Relaxed crystal structures

CuAuI2 (P3121), relaxed in r2SCAN:
{"group": "P3_121", "cell": {"a": 7.237, "c": 8.279}, "sites": [["Cu", "3a", 0.4452, 0, "1/3"], ["Au", "3b", 0.1077, 0, "5/6"], ["I", "6c", 0.3957, 0.3263, 0.26]]}

AgCu3Cl4 (C2/m), relaxed in r2SCAN:
{"group": "C2/m", "cell": {"a": 11.049, "b": 6.129, "c": 6.296, "beta": 123.37}, "sites": [["Ag", "2a", 0, 0, 0], ["Cu", "2c", 0, 0, 0.5], ["Cu", "4e", 0.25, 0.25, 0], ["Cl", "4i", 0.1737, 0, 0.4511], ["Cl", "4i", 0.41, 0, 0.1656]]}

LiCu3Cl4 (C2), relaxed in r2SCAN:
{"group": "C2", "cell": {"a": 11.594, "b": 5.285, "c": 5.679, "beta": 117.31}, "sites": [["Li", "2b", 0, 0.22, 0.5], ["Cu", "2a", 0, -0.1934, 0], ["Cu", "4c", 0.7928, 0.1354, -0.1725], ["Cl", "4c", 0.1315, -0.0735, 0.4141], ["Cl", "4c", 0.8766, 0.4606, 0.1138]]}

CaCuTeI (P3m1), relaxed in r2SCAN:
{"group": "P3m1", "cell": {"a": 4.403, "c": 7.15}, "sites": [["Ca", "1a", 0, 0, 0], ["Te", "1b", "1/3", "2/3", 0.2635], ["I", "1c", "2/3", "1/3", 0.7369], ["Cu", "1c", "2/3", "1/3", 0.3217]]}
